Relaxed structures: amorphous Lu0.6P0.4O1.16N0.5 on 4H-SiC

The learned potential PET-MAD made the insulator by melting and quenching. DFT then relaxed each cell, the stacks only partly.

A periodic stack with two interfaces, and hydrogen caps where the channel is cut (C120H24Lu23N22O51P15Si120), relaxed in r2SCAN:
375
Lattice="9.2284 5.328 0 -9.2284 5.328 0 0 0 45.5052" pbc="T T T"
Si -1.552 2.628 0.013
Si -4.589 2.671 0
Si 0.003 5.346 0.352
C -0.001 1.795 0.616
C 3.04 1.792 0.598
C -4.621 4.448 0.628
C -1.537 4.433 0.64
C -7.694 4.465 0.602
C 4.588 4.46 0.627
C -3.083 7.09 0.611
C 0.025 7.132 0.61
C 3.08 7.139 0.603
C -1.509 9.77 0.605
C 1.552 4.475 0.671
C 6.15 7.082 0.658
Si 0 1.772 2.501
Si 3.072 1.776 2.491
Si -7.688 4.446 2.484
Si -4.622 4.444 2.501
Si 4.61 4.444 2.504
Si 7.697 4.443 2.489
Si -3.084 7.1 2.497
Si 0.008 7.117 2.538
Si 3.082 7.115 2.496
Si 6.152 7.094 2.516
Si -1.543 4.435 2.552
Si 1.548 4.443 2.561
C -1.538 0.888 3.142
C 1.538 0.888 3.142
C -6.152 3.552 3.142
C -3.076 3.552 3.142
C 0 3.552 3.142
C 3.076 3.552 3.142
C 6.152 3.552 3.142
C -4.614 6.216 3.142
C -1.538 6.216 3.142
C 1.538 6.216 3.142
C 4.614 6.216 3.142
C 0 8.88 3.142
Si -1.538 0.888 5.036
Si 1.538 0.888 5.036
Si -6.152 3.552 5.036
Si -3.076 3.552 5.036
Si 0 3.552 5.036
Si 3.076 3.552 5.036
Si 6.152 3.552 5.036
Si -4.614 6.216 5.036
Si -1.538 6.216 5.036
Si 1.538 6.216 5.036
Si 4.614 6.216 5.036
Si 0 8.88 5.036
C -3.076 1.776 5.666
C 0 1.776 5.666
C 3.076 1.776 5.666
C -7.69 4.44 5.666
C -4.614 4.44 5.666
C -1.538 4.44 5.666
C 1.538 4.44 5.666
C 4.614 4.44 5.666
C 7.69 4.44 5.666
C -3.076 7.104 5.666
C 0 7.104 5.666
C 3.076 7.104 5.666
Si -3.076 1.776 7.554
Si 0 1.776 7.554
Si 3.076 1.776 7.554
Si -7.69 4.44 7.554
Si -4.614 4.44 7.554
Si -1.538 4.44 7.554
Si 1.538 4.44 7.554
Si 4.614 4.44 7.554
Si 7.69 4.44 7.554
Si -3.076 7.104 7.554
Si 0 7.104 7.554
Si 3.076 7.104 7.554
C 0 0 8.178
C -4.614 2.664 8.178
C -1.538 2.664 8.178
C 1.538 2.664 8.178
C 4.614 2.664 8.178
C -6.152 5.328 8.178
C -3.076 5.328 8.178
C 0 5.328 8.178
C 3.076 5.328 8.178
C 6.152 5.328 8.178
C -1.538 7.992 8.178
C 1.538 7.992 8.178
Si 0 0 10.071
Si -4.614 2.664 10.071
Si -1.538 2.664 10.071
Si 1.538 2.664 10.071
Si 4.614 2.664 10.071
Si -6.152 5.328 10.071
Si -3.076 5.328 10.071
Si 0 5.328 10.071
Si 3.076 5.328 10.071
Si 6.152 5.328 10.071
Si -1.538 7.992 10.071
Si 1.538 7.992 10.071
C -3.076 1.776 10.702
C 0 1.776 10.702
C 3.076 1.776 10.702
C -7.69 4.44 10.702
C -4.614 4.44 10.702
C -1.538 4.44 10.702
C 1.538 4.44 10.702
C 4.614 4.44 10.702
C 7.69 4.44 10.702
C -3.076 7.104 10.702
C 0 7.104 10.702
C 3.076 7.104 10.702
H -3.076 1.776 11.772
H 0 1.776 11.772
H 3.076 1.776 11.772
H -7.69 4.44 11.772
H -4.614 4.44 11.772
H -1.538 4.44 11.772
H 1.538 4.44 11.772
H 4.614 4.44 11.772
H 7.69 4.44 11.772
H -3.076 7.104 11.772
H 0 7.104 11.772
H 3.076 7.104 11.772
H -3.076 1.776 15.632
H 0 1.776 15.632
H 3.076 1.776 15.632
H -7.69 4.44 15.632
H -4.614 4.44 15.632
H -1.538 4.44 15.632
H 1.538 4.44 15.632
H 4.614 4.44 15.632
H 7.69 4.44 15.632
H -3.076 7.104 15.632
H 0 7.104 15.632
H 3.076 7.104 15.632
C -3.076 1.776 16.702
C 0 1.776 16.702
C 3.076 1.776 16.702
C -7.69 4.44 16.702
C -4.614 4.44 16.702
C -1.538 4.44 16.702
C 1.538 4.44 16.702
C 4.614 4.44 16.702
C 7.69 4.44 16.702
C -3.076 7.104 16.702
C 0 7.104 16.702
C 3.076 7.104 16.702
Si 0 0 17.333
Si -4.614 2.664 17.333
Si -1.538 2.664 17.333
Si 1.538 2.664 17.333
Si 4.614 2.664 17.333
Si -6.152 5.328 17.333
Si -3.076 5.328 17.333
Si 0 5.328 17.333
Si 3.076 5.328 17.333
Si 6.152 5.328 17.333
Si -1.538 7.992 17.333
Si 1.538 7.992 17.333
C 0 0 19.227
C -4.614 2.664 19.227
C -1.538 2.664 19.227
C 1.538 2.664 19.227
C 4.614 2.664 19.227
C -6.152 5.328 19.227
C -3.076 5.328 19.227
C 0 5.328 19.227
C 3.076 5.328 19.227
C 6.152 5.328 19.227
C -1.538 7.992 19.227
C 1.538 7.992 19.227
Si -3.076 1.776 19.85
Si 0 1.776 19.85
Si 3.076 1.776 19.85
Si -7.69 4.44 19.85
Si -4.614 4.44 19.85
Si -1.538 4.44 19.85
Si 1.538 4.44 19.85
Si 4.614 4.44 19.85
Si 7.69 4.44 19.85
Si -3.076 7.104 19.85
Si 0 7.104 19.85
Si 3.076 7.104 19.85
C -3.076 1.776 21.738
C 0 1.776 21.738
C 3.076 1.776 21.738
C -7.69 4.44 21.738
C -4.614 4.44 21.738
C -1.538 4.44 21.738
C 1.538 4.44 21.738
C 4.614 4.44 21.738
C 7.69 4.44 21.738
C -3.076 7.104 21.738
C 0 7.104 21.738
C 3.076 7.104 21.738
Si -1.538 0.888 22.369
Si 1.538 0.888 22.369
Si -6.152 3.552 22.369
Si -3.076 3.552 22.369
Si 0 3.552 22.369
Si 3.076 3.552 22.369
Si 6.152 3.552 22.369
Si -4.614 6.216 22.369
Si -1.538 6.216 22.369
Si 1.538 6.216 22.369
Si 4.614 6.216 22.369
Si 0 8.88 22.369
C -1.538 0.888 24.262
C 1.538 0.888 24.262
C -6.152 3.552 24.262
C -3.076 3.552 24.262
C 0 3.552 24.262
C 3.076 3.552 24.262
C 6.152 3.552 24.262
C -4.614 6.216 24.262
C -1.538 6.216 24.262
C 1.538 6.216 24.262
C 4.614 6.216 24.262
C 0 8.88 24.262
Si -3.083 7.099 24.847
Si -3.072 1.778 24.909
Si 0.006 1.778 24.911
Si -4.615 4.444 24.906
Si -1.538 4.439 24.906
Si 1.538 4.442 24.912
Si 4.609 4.449 24.907
Si 7.687 4.446 24.887
Si -6.153 7.102 24.855
Si 0.005 7.107 24.918
Si 3.075 7.106 24.926
Si 1.536 9.766 24.923
C -6.15 7.091 26.697
C -3.103 7.079 26.691
C -3.05 1.768 26.779
C 0.026 1.773 26.811
C -4.619 4.439 26.788
C -1.538 4.428 26.786
C 1.534 4.43 26.796
C 4.6 4.436 26.799
C 7.671 4.433 26.758
C -0.014 7.101 26.832
C 3.083 7.094 26.803
C 1.523 9.756 26.816
Si -4.631 7.979 27.303
Si -1.607 7.984 27.271
Si -4.584 2.658 27.427
Si 1.592 2.659 27.375
Si -6.168 5.344 27.413
Si -3.069 5.319 27.417
Si -1.513 2.671 27.452
Si -0.005 5.313 27.467
Si 3.067 5.34 27.511
Si 6.13 5.336 27.459
Si 9.199 5.33 27.451
Si 1.561 7.99 27.544
O 1.98 2.571 29.02
O -4.496 2.728 29.021
O -1.976 7.968 28.962
O -1.411 2.693 29.07
O 0 5.266 29.081
O 2.972 5.303 29.098
O 6.142 5.336 29.058
O 8.988 5.298 29.061
N -6.204 5.523 29.137
N -2.951 5.541 29.13
N -4.626 7.691 29.055
N 1.566 7.988 29.246
P -3.19 7.028 29.606
P -6.099 7.027 29.681
Lu -0.21 8.697 30.161
Lu -5.867 3.555 30.264
Lu 7.332 6.337 30.398
Lu 1.533 5.81 30.569
Lu -1.424 4.373 30.654
O -3.071 7.252 31.074
O 3.083 1.895 31.169
O -2.53 2.719 31.427
O -0.187 7.015 31.383
O 0.49 4.115 31.591
O -0.432 10.21 31.723
O 3.072 7.187 31.796
O -5.13 4.61 31.925
O 6.576 5.332 32.605
O -2.156 5.051 32.803
Lu -1.712 7.206 32.832
Lu -3.723 3.48 32.922
Lu -5.217 6.405 33.041
P 8.048 5.136 33.078
O 2.424 5.33 33.256
P 2.94 6.78 33.291
Lu 1.035 3.727 33.53
O -3.727 7.763 33.521
O -0.639 1.154 33.629
N 4.442 6.838 33.946
O 2.002 7.723 34.009
O 2.181 1.882 34.239
N -1.18 9.308 34.173
Lu 5.655 4.235 34.468
O -4.235 5.092 34.527
O -0.628 6.547 34.565
Lu -1.96 5.038 34.995
O -3.026 2.914 35.128
O -0.434 3.583 35.05
Lu 0.387 8.16 35.309
O -6.965 4.973 35.432
P 5.036 7.195 35.395
Lu -1.172 1.71 35.601
O 3.716 3.992 35.583
P -7.137 6.485 35.634
O 5.898 6.026 35.928
O 0.784 1.417 36.365
N 4.033 7.94 36.376
Lu -4.918 4.888 36.478
N -3.469 8.268 36.544
N -5.862 6.912 36.559
P 4.132 3.038 36.697
O -2.839 5.781 36.892
N 1.521 7.331 37.172
N -0.996 7.629 37.365
P -2.605 7.235 37.479
P 3.044 7.694 37.618
O -1.291 1.71 38.053
O 3.664 3.514 38.1
P 0.302 7.229 38.255
P -1.021 3.213 38.424
N -6.182 3.818 38.369
O 3.637 6.657 38.534
N -3.219 7.183 38.934
N 0.272 6.01 39.217
O 0.557 8.62 39.189
N 0.291 3.289 39.301
Lu 8.456 5.362 39.441
Lu 2.447 2.257 39.62
Lu 4.263 5.063 39.607
P 2.007 9.391 39.564
N 6.453 4.5 39.721
N -7.71 5.528 39.781
P 0.745 4.778 40.102
P -3.084 8.29 40.083
N 2.273 4.474 40.391
O 4.659 2.912 40.776
O 2.405 8.765 40.956
O -2.068 7.79 41.108
O -0.871 0.998 41.254
O -0.067 4.675 41.416
O 4.41 5.874 41.568
O 1.984 1.981 41.695
O -2.985 3.233 41.739
Lu 6.403 6.223 42.191
Lu -0.064 2.715 42.307
Lu -7.62 5.239 42.358
Lu 3.151 3.724 42.517
Lu 3.139 7.287 42.549
Lu -3.007 7.024 42.801
P -3.065 3.519 43.244
O 0.116 0.224 43.806
N -4.404 2.704 43.77
N -1.74 2.689 43.804
N 4.571 2.686 43.783
N -3.024 5.05 43.762
O -6.158 5.353 43.812
O 1.625 8.122 43.803
O 1.406 3.045 43.901
O 6.162 5.171 43.9
O 2.924 5.465 43.854
O -1.507 7.833 43.901
Si 0.02 0.037 45.421
Si -6.15 5.347 45.427
Si 1.563 8.052 45.422
Si 1.51 2.721 45.49
Si 4.606 2.683 45.466
Si -3.09 5.302 45.489
Si 6.159 5.296 45.494
Si 3.068 5.383 45.487
Si -1.54 7.996 45.487
